Relaxed surfaces of Cd7S6B2F8 (P-4)

Miller indices refer to the conventional cell with roughly a = 4.2 Å, c = 26.0 Å. A slab's termination, or an adsorbate's site, needn't be the most stable one. Unless it was free, the lattice is the bulk crystal's, which may come from another functional.

A (001) slab (2 B, 7 Cd, 8 F and 6 S atoms), relaxed in r2SCAN+rVV10 with the first 11 atoms held:
23
Lattice="4.2064 0 0 0 4.2064 0 0 0 37.3035" pbc="T T F"
S 2.103 0 11.53
Cd 0 0 12.957
S 0 2.103 14.38
Cd 2.103 2.103 15.804
S 2.103 0 17.228
Cd 0 0 18.652
S 0 2.103 20.076
Cd 2.103 2.103 21.499
S 2.103 0 22.923
Cd 0 0 24.346
S 0 2.103 25.773
F 3.28 1.4 7.198
F 0.926 2.806 7.198
B 0 2.103 7.848
F 0.659 1.181 8.825
F 3.547 3.026 8.825
Cd 2.103 2.103 10.126
Cd 2.103 2.103 27.178
F 3.026 0.659 28.479
F 1.181 3.547 28.479
B 2.103 0 29.455
F 1.4 0.926 30.106
F 2.806 3.28 30.106

A (001) slab (4 B, 14 Cd, 16 F and 12 S atoms), relaxed in r2SCAN+rVV10 with the first 24 atoms held:
46
Lattice="4.2064 0 0 0 4.2064 0 0 0 62.2337" pbc="T T F"
Cd 0 0 18.652
S 0 2.103 20.076
Cd 2.103 2.103 21.499
S 2.103 0 22.923
Cd 0 0 24.346
S 0 2.103 25.773
Cd 2.103 2.103 27.178
F 3.017 0.674 28.493
F 1.189 3.532 28.493
B 2.103 0 29.468
F 1.379 0.914 30.114
F 2.828 3.293 30.114
F 3.293 1.379 32.12
F 0.914 2.828 32.12
B 0 2.103 32.766
F 0.674 1.189 33.74
F 3.532 3.017 33.74
Cd 2.103 2.103 35.056
S 2.103 0 36.46
Cd 0 0 37.887
S 0 2.103 39.311
Cd 2.103 2.103 40.734
S 2.103 0 42.158
Cd 0 0 43.582
F 3.28 1.4 7.198
F 0.926 2.806 7.198
B 0 2.103 7.848
F 0.659 1.181 8.825
F 3.547 3.026 8.825
Cd 2.103 2.103 10.126
S 2.103 0 11.53
Cd 0 0 12.957
S 0 2.103 14.38
Cd 2.103 2.103 15.804
S 2.103 0 17.228
S 0 2.103 45.006
Cd 2.103 2.103 46.43
S 2.103 0 47.853
Cd 0 0 49.276
S 0 2.103 50.703
Cd 2.103 2.103 52.108
F 3.026 0.659 53.409
F 1.181 3.547 53.409
B 2.103 0 54.385
F 1.4 0.926 55.036
F 2.806 3.28 55.036
